Relaxed structures from a DFT study of these cases:
- a C dangling bond (backed by three Si, a C adatom over a second-layer C) near the interface of SiO2 on the polar faces of 4H-SiC
- a C dangling bond (backed by three Si, a C adatom over a second-layer C) with N in place of the C near the interface of SiO2 on the polar faces of 4H-SiC

They can include metastable forms and reference structures, such as a clean host or a free molecule. Learned potentials proposed many of the starting structures, and made any amorphous part.

A periodic cell (C90H7NO63Si120, charge +2), relaxed in HSE06:
281
Lattice="11.0972 0 0 -0.4268 11.089 0 -0.8096 0.6209 25.9901" pbc="T T T"
C 4.059 4.641 0.52
C 3.167 7.631 0.644
C 4.934 1.641 0.665
C 0.968 5.307 0.739
C 6.155 6.87 0.72
C 8.273 9.038 0.721
C 10.85 0.121 0.786
C 7.963 1.054 0.751
C 1.886 2.389 0.78
C 10.012 3.058 0.811
C 7.031 3.897 0.799
C 9.184 6.074 0.823
C 0.181 8.297 0.825
C 5.305 9.824 0.8
C 2.317 10.568 0.778
Si 3.628 2.905 1.243
Si 2.751 5.859 1.179
Si 5.735 5.137 1.303
Si 4.875 8.092 1.342
Si 7.034 10.334 1.282
Si 1.458 0.669 1.393
Si 6.595 2.183 1.364
Si 0.605 3.586 1.398
Si 8.736 4.326 1.404
Si -0.227 6.591 1.449
Si 7.853 7.328 1.359
Si 1.895 8.826 1.354
Si 9.98 9.507 1.389
Si 4.033 11.05 1.372
Si 9.633 1.372 1.513
C 2.749 5.849 3.141
C 3.62 2.905 3.178
C 5.727 5.118 3.211
C 7.875 7.325 3.249
C 4.877 8.078 3.232
C 1.904 8.811 3.247
C 7.033 10.319 3.208
C 1.467 0.675 3.277
C 6.593 2.159 3.255
C 0.618 3.616 3.282
C 8.734 4.364 3.283
C -0.223 6.578 3.308
C 9.998 9.528 3.276
C 4.035 11.043 3.256
C 9.6 1.395 3.353
Si 5.308 3.394 3.847
Si 2.34 4.132 3.825
Si 4.447 6.347 3.826
Si 6.591 8.578 3.838
Si 6.17 0.436 3.866
Si 3.184 1.186 3.858
Si 0.21 1.902 3.927
Si 8.297 2.64 3.897
Si 10.444 4.85 3.899
Si 7.436 5.601 3.859
Si 1.496 7.078 3.855
Si 9.58 7.81 3.892
Si 3.606 9.314 3.866
Si 0.618 10.033 3.882
Si 8.725 10.758 3.905
C 2.34 4.131 5.747
C 4.454 6.348 5.741
C 6.59 8.571 5.748
C 6.169 0.426 5.767
C 3.183 1.179 5.768
C 0.2 1.904 5.81
C 8.295 2.64 5.788
C 5.311 3.388 5.757
C 10.441 4.855 5.788
C 7.441 5.602 5.762
C 1.491 7.079 5.76
C 9.584 7.814 5.783
C 3.607 9.31 5.768
C 0.621 10.036 5.784
C 8.723 10.764 5.794
Si 1.482 0.674 6.397
Si 9.579 1.405 6.386
Si 6.583 2.147 6.377
Si 3.611 2.898 6.38
Si 0.637 3.633 6.382
Si 8.726 4.368 6.373
Si 5.728 5.116 6.36
Si 2.761 5.85 6.377
Si -0.218 6.585 6.37
Si 7.865 7.334 6.361
Si 4.883 8.074 6.364
Si 1.908 8.805 6.383
Si 10.011 9.539 6.392
Si 7.014 10.285 6.39
Si 4.035 11.032 6.384
C 1.48 0.676 8.298
C 9.578 1.405 8.277
C 6.58 2.139 8.279
C 3.611 2.892 8.289
C 0.638 3.633 8.279
C 8.729 4.366 8.273
C 5.728 5.116 8.262
C 2.758 5.849 8.285
C -0.217 6.589 8.264
C 7.865 7.338 8.254
C 4.885 8.072 8.269
C 1.908 8.804 8.284
C 10.012 9.545 8.287
C 7.013 10.288 8.292
C 4.034 11.028 8.291
Si 6.997 3.868 8.841
Si 9.161 6.118 8.829
Si 7.872 0.922 8.905
Si 4.876 1.657 8.928
Si 1.911 2.404 8.914
Si 10.032 3.121 8.857
Si 4.027 4.613 8.905
Si 1.056 5.355 8.901
Si 6.159 6.843 8.876
Si 3.188 7.574 8.908
Si 0.2 8.313 8.888
Si 8.297 9.059 8.889
Si 5.306 9.792 8.913
Si 2.333 10.529 8.908
Si -0.66 11.273 8.896
C 6.999 3.861 10.729
C 9.158 6.117 10.713
C 7.877 0.927 10.829
C 1.911 2.41 10.832
C 10.032 3.119 10.762
C 4.028 4.611 10.823
C 1.054 5.349 10.823
C 6.161 6.841 10.783
C 3.192 7.574 10.823
C 0.196 8.309 10.788
C 8.298 9.061 10.794
C 5.307 9.792 10.826
C 2.328 10.53 10.804
C -0.662 11.28 10.799
C 4.87 1.655 10.869
Si 8.725 4.375 11.123
Si 7.873 7.33 11.348
Si 1.478 0.676 11.404
Si 9.592 1.411 11.421
Si 6.587 2.154 11.416
Si 0.624 3.622 11.426
Si 5.746 5.107 11.35
Si 2.767 5.855 11.449
Si -0.241 6.585 11.363
Si 1.901 8.808 11.414
Si 10.016 9.549 11.386
Si 7.013 10.283 11.433
Si 3.6 2.906 11.5
Si 4.894 8.073 11.457
Si 4.018 10.999 11.477
C 8.744 4.316 12.972
C 5.787 5.08 13.244
C 1.479 0.68 13.262
C -0.274 6.558 13.284
C 7.904 7.298 13.261
C 1.877 8.803 13.291
C 10.02 9.556 13.259
C 7.018 10.282 13.326
C 9.602 1.424 13.433
C 6.591 2.163 13.368
C 0.591 3.608 13.404
C 2.784 5.864 13.361
C 4.916 8.063 13.403
C 4.013 10.979 13.404
C 3.587 2.924 13.477
Si 7.509 5.556 13.646
Si 8.31 2.696 13.738
Si 10.363 4.837 13.71
Si 4.537 6.322 13.932
Si 1.447 7.092 13.909
Si 9.601 7.833 13.851
Si 0.623 10.05 13.892
Si 8.726 10.739 13.94
Si 6.15 0.4 13.982
Si 3.162 1.142 13.977
Si 0.248 1.855 14.011
Si 5.34 3.415 13.977
Si 6.642 8.547 13.97
Si 3.55 9.219 14.047
Si 2.272 4.206 14.066
N 8.708 4.42 14.586
H 1.243 7.146 15.351
O 4.824 6.162 15.537
O 9.525 7.92 15.47
O 0.66 10.22 15.528
O 6.068 0.454 15.584
O 2.95 1.019 15.598
O 5.592 3.662 15.577
O 6.995 8.548 15.583
O 3.317 8.93 15.65
O 8.738 10.491 15.559
O 0.441 1.665 15.654
O 1.95 4.501 15.655
Si 8.484 8.988 16.148
Si 1.531 0.537 16.244
Si 5.199 4.923 16.533
Si 2.393 5.134 17.106
O 2.457 6.746 17.068
Si 3.077 8.249 17.131
Si 6.236 0.749 17.163
H 10.448 1.841 17.166
O 7.479 1.765 17.298
O 3.87 4.539 17.346
O 4.904 1.469 17.741
O 6.264 5.302 17.662
O 8.758 8.935 17.7
O 4.539 8.195 17.789
O 6.08 10.396 17.849
O 1.223 11.488 17.832
O 10.023 1.538 17.973
O 2.07 9.097 18.061
O 1.512 4.589 18.333
Si 8.61 2.165 18.393
O 8.717 3.788 18.466
O 8.954 6.479 18.694
Si 5.581 9.071 18.651
Si 8.392 7.976 18.955
O 6.781 8.066 19.037
Si 1.473 10.312 18.962
Si 4.558 2.22 19.146
O 3.001 2.618 19.26
Si 5.892 5.041 19.269
O 5.492 3.488 19.391
Si 8.714 5.066 19.467
Si 1.893 3.711 19.667
H 4.835 5.932 19.738
O 0.061 10.011 19.661
O 8.155 1.478 19.78
O 4.863 9.566 19.986
O 7.244 5.222 20.128
O 0.546 2.993 20.192
O 2.514 10.654 20.166
O 4.959 1.163 20.283
O 9.048 8.587 20.274
O 9.811 4.838 20.616
Si 4.061 10.768 20.683
Si 10.086 9.689 20.831
O 2.442 4.666 20.877
Si 8.667 1.171 21.282
Si -0.501 3.591 21.293
O 9.235 10.979 21.297
O 9.545 2.461 21.729
O 1.057 6.703 21.769
O -0.239 9.019 22.083
O 7.347 0.944 22.208
Si 1.659 5.253 22.182
O 4.526 10.684 22.227
O 0.421 4.218 22.484
Si 0.199 7.638 22.774
Si 5.628 11.535 23.076
O 9.977 6.793 23.229
O 2.538 5.502 23.515
O 5.222 1.574 23.846
O 8.83 4.47 24.137
O 1.149 7.925 24.058
O 9.752 2.039 24.343
O 4.125 3.708 24.25
O 5.078 6.002 24.335
O 3.936 8.195 24.294
O 6.678 8.255 24.311
O 6.169 10.663 24.309
O 2.627 1.594 24.392
O 2.381 10.126 24.358
O 8.714 10.383 24.366
O -0.001 11.26 24.359
Si 9.592 5.884 24.498
Si 3.683 5.182 24.619
Si 4.081 2.211 24.765
Si 5.318 7.524 24.84
Si 2.44 8.572 24.781
Si 7.316 9.682 24.853
Si 1.499 11.332 24.922
Si 9.631 11.638 24.91
Si 8.794 3.13 25.073
O -0.099 5.671 25.321
O 7.444 2.152 25.368
O 8.559 6.773 25.384
H 0.994 3.018 25.676
H 6.253 4.506 25.694
H -0.649 8.871 25.72
H 4.466 10.455 25.697

A periodic cell (C90H7NO63Si120, charge +1, net moment 1 μB), relaxed in HSE06:
281
Lattice="11.0972 0 0 -0.4268 11.089 0 -0.8096 0.6209 25.9901" pbc="T T T"
C 4.061 4.631 0.514
C 3.17 7.621 0.638
C 7.967 1.044 0.745
C 4.938 1.631 0.66
C 0.971 5.297 0.735
C 6.157 6.86 0.714
C 8.274 9.029 0.712
C 10.853 0.111 0.78
C 1.889 2.378 0.774
C 10.016 3.048 0.806
C 7.035 3.887 0.792
C 9.187 6.065 0.817
C 0.184 8.287 0.818
C 5.309 9.814 0.793
C 2.321 10.558 0.773
Si 3.631 2.895 1.24
Si 2.753 5.848 1.178
Si 5.738 5.126 1.3
Si 4.878 8.082 1.339
Si 7.037 10.324 1.28
Si 1.461 0.659 1.39
Si 6.599 2.173 1.361
Si 0.609 3.576 1.396
Si 8.74 4.316 1.401
Si -0.224 6.581 1.446
Si 7.855 7.319 1.355
Si 1.897 8.816 1.351
Si 9.982 9.497 1.385
Si 4.037 11.04 1.369
Si 9.636 1.362 1.51
C 2.753 5.838 3.135
C 6.598 2.148 3.248
C 3.623 2.895 3.172
C 5.73 5.107 3.204
C 7.878 7.315 3.242
C 4.88 8.068 3.226
C 1.908 8.801 3.241
C 7.037 10.309 3.203
C 4.038 11.032 3.25
C 1.471 0.664 3.271
C 9.605 1.385 3.346
C 0.621 3.605 3.276
C 8.738 4.353 3.276
C -0.22 6.567 3.301
C 10.001 9.517 3.269
Si 5.312 3.383 3.845
Si 2.343 4.121 3.825
Si 4.451 6.336 3.825
Si 6.595 8.567 3.837
Si 6.174 0.426 3.864
Si 3.188 1.175 3.856
Si 0.213 1.892 3.926
Si 8.301 2.629 3.896
Si 10.447 4.839 3.898
Si 7.44 5.591 3.857
Si 1.499 7.067 3.854
Si 9.583 7.8 3.89
Si 3.609 9.303 3.866
Si 0.621 10.021 3.88
Si 8.729 10.748 3.904
C 5.316 3.376 5.749
C 2.343 4.119 5.742
C 4.457 6.337 5.734
C 6.595 8.56 5.742
C 6.173 0.415 5.76
C 3.188 1.168 5.761
C 0.204 1.892 5.804
C 8.3 2.628 5.782
C 10.444 4.843 5.782
C 7.445 5.59 5.755
C 1.494 7.068 5.753
C 9.587 7.802 5.776
C 3.609 9.3 5.763
C 0.625 10.024 5.776
C 8.729 10.753 5.789
Si 1.487 0.662 6.396
Si 9.584 1.394 6.391
Si 6.588 2.136 6.379
Si 3.616 2.885 6.38
Si 0.64 3.622 6.386
Si 8.73 4.357 6.376
Si 5.733 5.104 6.36
Si 2.763 5.839 6.376
Si -0.216 6.573 6.372
Si 7.87 7.322 6.361
Si 4.886 8.063 6.362
Si 1.909 8.793 6.384
Si 10.016 9.526 6.393
Si 7.018 10.275 6.389
Si 4.04 11.023 6.385
C 7.87 7.326 8.249
C 1.486 0.663 8.288
C 9.583 1.394 8.274
C 6.586 2.128 8.271
C 3.618 2.877 8.282
C 0.641 3.62 8.276
C 8.733 4.354 8.264
C 5.731 5.103 8.255
C 2.759 5.838 8.276
C -0.215 6.574 8.257
C 4.886 8.063 8.259
C 1.908 8.791 8.28
C 10.019 9.53 8.281
C 7.016 10.279 8.283
C 4.039 11.02 8.287
Si 7.007 3.854 8.849
Si 9.165 6.099 8.839
Si 7.877 0.914 8.91
Si 4.889 1.648 8.938
Si 1.917 2.39 8.914
Si 10.032 3.112 8.872
Si 4.026 4.6 8.897
Si 1.055 5.343 8.906
Si 6.161 6.833 8.867
Si 3.189 7.562 8.905
Si 0.201 8.291 8.9
Si 8.303 9.051 8.882
Si 5.311 9.782 8.91
Si 2.338 10.516 8.908
Si -0.654 11.259 8.896
C 6.999 3.85 10.726
C 9.159 6.103 10.714
C 7.884 0.92 10.819
C 1.921 2.393 10.817
C 10.035 3.107 10.766
C 4.017 4.598 10.805
C 1.052 5.335 10.817
C 6.16 6.835 10.766
C 3.193 7.562 10.813
C 0.195 8.276 10.799
C 8.302 9.062 10.779
C 5.312 9.783 10.816
C 2.336 10.513 10.797
C -0.653 11.261 10.786
C 4.893 1.648 10.879
Si 8.727 4.357 11.198
Si 5.732 5.094 11.317
Si 7.878 7.334 11.318
Si 1.485 0.661 11.397
Si 9.6 1.395 11.433
Si 0.633 3.606 11.435
Si 2.758 5.844 11.444
Si -0.249 6.543 11.415
Si 4.892 8.067 11.449
Si 1.901 8.792 11.414
Si 10.025 9.533 11.386
Si 7.016 10.284 11.427
Si 6.62 2.152 11.463
Si 3.607 2.89 11.499
Si 4.026 10.992 11.478
C 8.671 4.399 13.019
C 5.736 5.099 13.213
C 7.877 7.339 13.239
C 1.494 0.658 13.251
C 2.769 5.859 13.349
C -0.287 6.483 13.343
C 1.877 8.785 13.287
C 10.024 9.526 13.255
C 7.017 10.291 13.313
C 9.618 1.397 13.375
C 6.663 2.174 13.415
C 0.615 3.587 13.352
C 4.905 8.065 13.389
C 4.026 10.977 13.399
C 3.608 2.917 13.47
Si 7.446 5.608 13.46
Si 9.602 7.795 13.849
Si 8.443 2.766 13.9
Si 10.299 4.697 13.872
Si 4.506 6.327 13.913
Si 1.422 7.07 13.909
Si 0.624 10.034 13.879
Si 8.738 10.741 13.909
Si 6.169 0.424 13.977
Si 3.17 1.136 13.964
Si 0.249 1.846 13.973
Si 5.376 3.409 13.964
Si 2.264 4.188 14.033
Si 6.627 8.571 13.951
Si 3.545 9.22 14.036
N 9.265 3.854 15.096
H 1.27 7.157 15.354
O 4.8 6.17 15.52
O 9.494 7.912 15.468
O 0.665 10.205 15.518
O 8.736 10.495 15.536
O 6.059 0.427 15.585
O 2.954 1.01 15.586
O 0.442 1.65 15.624
O 5.616 3.688 15.565
O 1.948 4.496 15.632
O 6.973 8.565 15.567
O 3.323 8.929 15.645
Si 8.466 8.997 16.124
Si 1.527 0.532 16.216
Si 5.196 4.938 16.512
H 10.412 1.862 17.092
Si 2.392 5.125 17.077
O 2.46 6.739 17.073
Si 3.075 8.243 17.117
Si 6.222 0.747 17.153
O 7.459 1.765 17.302
O 3.87 4.529 17.326
O 4.89 1.472 17.729
O 6.243 5.33 17.659
O 8.732 8.946 17.683
O 4.533 8.193 17.79
O 1.218 11.485 17.811
O 10.023 1.576 17.925
O 6.063 10.403 17.864
O 2.071 9.092 18.055
O 1.514 4.586 18.315
Si 8.607 2.174 18.369
O 8.688 3.791 18.493
Si 5.57 9.072 18.649
O 8.943 6.489 18.699
Si 8.381 7.989 18.939
Si 1.473 10.316 18.938
O 6.771 8.073 19.046
Si 4.552 2.225 19.131
O 2.993 2.614 19.263
Si 5.872 5.054 19.257
O 5.481 3.497 19.384
Si 8.691 5.079 19.47
Si 1.885 3.713 19.648
H 4.809 5.933 19.736
O 0.066 10.016 19.653
O 8.182 1.461 19.76
O 4.851 9.559 19.991
O 7.219 5.243 20.128
O 2.51 10.667 20.148
O 0.53 3.009 20.178
O 4.963 1.168 20.267
O 9.043 8.603 20.258
O 9.788 4.853 20.625
Si 4.055 10.776 20.668
Si 10.089 9.693 20.818
O 2.436 4.663 20.866
Si 8.674 1.17 21.267
Si -0.514 3.602 21.28
O 9.249 10.984 21.305
O 9.539 2.467 21.724
O 1.06 6.701 21.763
O -0.241 9.012 22.071
O 7.349 0.942 22.191
Si 1.657 5.248 22.171
O 4.516 10.697 22.216
O 0.414 4.22 22.475
Si 0.199 7.635 22.765
Si 5.63 11.535 23.061
O 9.979 6.788 23.225
O 2.537 5.493 23.507
O 5.234 1.573 23.846
O 8.835 4.461 24.132
O 1.149 7.921 24.05
O 4.121 3.699 24.244
O 9.759 2.031 24.338
O 5.077 5.993 24.328
O 3.937 8.184 24.288
O 6.678 8.246 24.306
O 6.173 10.652 24.288
O 2.634 1.581 24.385
O 2.385 10.116 24.354
O 8.716 10.375 24.361
O 0.003 11.25 24.355
Si 9.597 5.876 24.493
Si 3.68 5.173 24.613
Si 4.087 2.202 24.762
Si 5.319 7.514 24.835
Si 2.441 8.562 24.777
Si 7.316 9.675 24.845
Si 1.503 11.322 24.919
Si 9.635 11.629 24.905
Si 8.8 3.12 25.069
O -0.094 5.664 25.315
O 7.452 2.14 25.362
O 8.561 6.763 25.377
H 0.997 3.009 25.67
H 6.256 4.496 25.688
H -0.645 8.861 25.714
H 4.471 10.445 25.69

A periodic cell (C90H7NO63Si120, charge +1, net moment 1 μB), relaxed in HSE06:
281
Lattice="11.0972 0 0 -0.4268 11.089 0 -0.8096 0.6209 25.9901" pbc="T T T"
C 4.057 4.635 0.516
C 3.165 7.626 0.641
C 7.962 1.048 0.746
C 4.933 1.635 0.661
C 0.967 5.301 0.736
C 6.153 6.864 0.716
C 8.271 9.033 0.716
C 10.849 0.115 0.782
C 1.885 2.382 0.776
C 10.012 3.053 0.807
C 7.03 3.892 0.794
C 9.182 6.069 0.818
C 0.18 8.291 0.82
C 5.303 9.818 0.795
C 2.316 10.562 0.775
Si 3.626 2.899 1.242
Si 2.749 5.853 1.179
Si 5.733 5.131 1.302
Si 4.873 8.087 1.341
Si 7.032 10.328 1.281
Si 1.457 0.663 1.393
Si 6.595 2.177 1.362
Si 0.605 3.58 1.397
Si 8.735 4.321 1.402
Si -0.228 6.586 1.447
Si 7.851 7.323 1.358
Si 1.893 8.82 1.354
Si 9.979 9.501 1.387
Si 4.032 11.045 1.371
Si 9.632 1.366 1.511
C 2.748 5.843 3.135
C 6.592 2.152 3.25
C 3.619 2.899 3.173
C 5.725 5.112 3.206
C 7.874 7.32 3.244
C 4.875 8.073 3.227
C 1.903 8.806 3.244
C 7.032 10.314 3.203
C 1.467 0.669 3.274
C 9.6 1.389 3.347
C 0.617 3.61 3.277
C 8.733 4.358 3.276
C -0.223 6.572 3.302
C 9.997 9.522 3.271
C 4.033 11.037 3.253
Si 5.307 3.388 3.847
Si 2.34 4.126 3.825
Si 4.446 6.342 3.826
Si 6.59 8.572 3.838
Si 6.169 0.43 3.866
Si 3.183 1.18 3.861
Si 0.209 1.896 3.927
Si 8.296 2.634 3.896
Si 10.443 4.844 3.897
Si 7.435 5.595 3.858
Si 1.496 7.072 3.855
Si 9.579 7.804 3.892
Si 3.605 9.308 3.869
Si 0.617 10.026 3.885
Si 8.723 10.751 3.904
C 2.342 4.126 5.741
C 4.452 6.344 5.734
C 6.588 8.566 5.742
C 6.168 0.417 5.761
C 3.182 1.173 5.766
C 0.199 1.897 5.804
C 8.295 2.632 5.78
C 5.311 3.381 5.751
C 10.441 4.849 5.78
C 7.44 5.596 5.754
C 1.492 7.073 5.754
C 9.583 7.807 5.778
C 3.605 9.305 5.766
C 0.62 10.029 5.782
C 8.722 10.755 5.788
Si 1.481 0.668 6.402
Si 9.577 1.395 6.385
Si 6.582 2.138 6.376
Si 3.611 2.893 6.385
Si 0.639 3.629 6.38
Si 8.725 4.362 6.372
Si 5.726 5.111 6.358
Si 2.761 5.844 6.381
Si -0.217 6.579 6.369
Si 7.862 7.329 6.36
Si 4.882 8.068 6.368
Si 1.906 8.798 6.388
Si 10.009 9.532 6.397
Si 7.012 10.278 6.394
Si 4.035 11.027 6.389
C 5.724 5.113 8.249
C 7.861 7.334 8.243
C 1.478 0.671 8.297
C 9.576 1.392 8.264
C 6.578 2.128 8.266
C 3.612 2.886 8.289
C 0.643 3.629 8.265
C 8.729 4.359 8.26
C 2.758 5.843 8.284
C -0.214 6.583 8.253
C 4.884 8.066 8.268
C 1.906 8.798 8.283
C 10.01 9.537 8.287
C 7.012 10.281 8.29
C 4.033 11.022 8.29
Si 10.039 3.106 8.844
Si 6.988 3.859 8.83
Si 9.162 6.118 8.82
Si 7.872 0.917 8.91
Si 4.878 1.652 8.936
Si 1.91 2.401 8.921
Si 4.03 4.609 8.913
Si 1.053 5.348 8.906
Si 6.16 6.835 8.882
Si 3.187 7.568 8.913
Si 0.198 8.303 8.897
Si 8.295 9.049 8.898
Si 5.306 9.785 8.919
Si 2.331 10.523 8.914
Si -0.664 11.266 8.903
C 10.047 3.097 10.72
C 6.984 3.849 10.694
C 9.16 6.119 10.682
C 7.876 0.922 10.826
C 1.908 2.409 10.833
C 4.034 4.609 10.826
C 1.051 5.343 10.822
C 6.163 6.832 10.784
C 3.191 7.568 10.823
C 0.193 8.297 10.793
C 8.294 9.048 10.799
C 5.306 9.785 10.826
C 2.326 10.525 10.805
C -0.668 11.274 10.801
C 4.875 1.651 10.871
Si 8.729 4.357 11.063
Si 1.473 0.674 11.407
Si 9.587 1.418 11.436
Si 6.597 2.158 11.434
Si 0.61 3.62 11.441
Si 5.761 5.097 11.37
Si -0.253 6.567 11.383
Si 7.877 7.307 11.37
Si 1.897 8.801 11.418
Si 10.012 9.543 11.393
Si 7.014 10.278 11.437
Si 3.599 2.902 11.503
Si 2.764 5.847 11.453
Si 4.896 8.064 11.462
Si 4.018 10.996 11.48
C 8.736 4.331 12.829
C 1.474 0.678 13.264
C 5.811 5.08 13.262
C -0.287 6.533 13.301
C 7.9 7.27 13.281
C 1.874 8.796 13.293
C 10.015 9.556 13.262
C 7.017 10.278 13.327
C 9.585 1.447 13.437
C 6.614 2.174 13.381
C 0.564 3.62 13.413
C 2.784 5.859 13.359
C 4.916 8.056 13.404
C 4.016 10.979 13.404
C 3.581 2.923 13.471
Si 7.595 5.47 13.703
Si 8.339 2.819 13.793
Si 10.242 4.801 13.765
Si 4.548 6.307 13.927
Si 1.431 7.076 13.903
Si 9.596 7.822 13.85
Si 0.618 10.046 13.888
Si 8.723 10.76 13.935
Si 6.161 0.416 13.975
Si 3.159 1.143 13.97
Si 0.233 1.863 14.002
Si 5.343 3.414 13.97
Si 6.652 8.531 13.967
Si 3.551 9.215 14.041
Si 2.252 4.202 14.055
N 8.719 4.396 14.931
H 1.253 7.141 15.348
O 4.805 6.16 15.544
O 9.531 7.934 15.474
O 0.662 10.216 15.528
O 6.061 0.447 15.583
O 2.949 1.021 15.594
O 5.555 3.647 15.584
O 6.992 8.555 15.587
O 8.734 10.504 15.559
O 0.433 1.659 15.652
O 1.965 4.493 15.657
O 3.319 8.933 15.65
Si 8.484 8.998 16.137
Si 1.528 0.538 16.231
Si 5.189 4.918 16.527
H 10.419 1.806 17.12
Si 2.392 5.134 17.1
O 2.446 6.747 17.078
Si 3.072 8.247 17.122
Si 6.225 0.751 17.154
O 7.463 1.769 17.307
O 3.869 4.551 17.373
O 4.894 1.47 17.741
O 6.26 5.294 17.659
O 8.751 8.945 17.697
O 4.531 8.192 17.793
O 1.22 11.489 17.825
O 6.066 10.402 17.857
O 10.018 1.547 17.956
O 2.071 9.096 18.061
O 1.506 4.59 18.331
Si 8.607 2.167 18.383
O 8.711 3.787 18.481
Si 5.574 9.071 18.645
O 8.949 6.485 18.7
Si 8.387 7.985 18.945
Si 1.472 10.315 18.949
O 6.776 8.071 19.039
Si 4.553 2.221 19.143
O 2.993 2.614 19.268
Si 5.882 5.041 19.26
O 5.483 3.489 19.404
Si 8.703 5.072 19.467
Si 1.887 3.712 19.659
H 4.829 5.935 19.734
O 0.063 10.015 19.659
O 8.165 1.474 19.775
O 4.859 9.561 19.989
O 7.232 5.228 20.127
O 0.537 3 20.191
O 2.51 10.657 20.161
O 4.957 1.163 20.281
O 9.042 8.595 20.269
O 9.797 4.846 20.623
Si 4.057 10.768 20.675
Si 10.085 9.691 20.823
O 2.436 4.663 20.876
Si 8.669 1.171 21.277
Si -0.51 3.597 21.288
O 9.24 10.982 21.302
O 9.541 2.464 21.731
O 1.056 6.702 21.767
O -0.243 9.016 22.077
O 7.347 0.942 22.203
Si 1.655 5.25 22.178
O 4.52 10.685 22.223
O 0.414 4.22 22.483
Si 0.195 7.637 22.769
Si 5.626 11.533 23.068
O 9.975 6.791 23.226
O 2.534 5.498 23.514
O 5.224 1.572 23.844
O 8.83 4.464 24.133
O 1.145 7.923 24.054
O 4.119 3.703 24.246
O 9.753 2.034 24.341
O 5.074 5.997 24.33
O 3.932 8.188 24.29
O 6.674 8.251 24.307
O 6.168 10.658 24.3
O 2.627 1.586 24.388
O 2.38 10.12 24.355
O 8.712 10.379 24.362
O -0.002 11.255 24.356
Si 9.591 5.879 24.495
Si 3.679 5.177 24.617
Si 4.081 2.206 24.763
Si 5.315 7.519 24.838
Si 2.437 8.566 24.779
Si 7.313 9.678 24.849
Si 1.498 11.327 24.921
Si 9.63 11.632 24.908
Si 8.794 3.124 25.071
O -0.1 5.668 25.316
O 7.444 2.146 25.363
O 8.556 6.767 25.378
H 0.993 3.011 25.672
H 6.251 4.5 25.689
H -0.649 8.866 25.716
H 4.464 10.45 25.693
